Relaxed crystal structures

HgCd4S5 (I-4m2), relaxed in r2SCAN:
{"group": "I-4m2", "cell": {"a": 4.166, "c": 29.401}, "sites": [["Cd", "4e", 0, 0, 0.2002], ["Cd", "4e", 0, 0, 0.3994], ["Hg", "2a", 0, 0, 0], ["S", "2c", 0, 0.5, 0.25], ["S", "4f", 0, 0.5, 0.051], ["S", "4f", 0, 0.5, 0.6504]]}
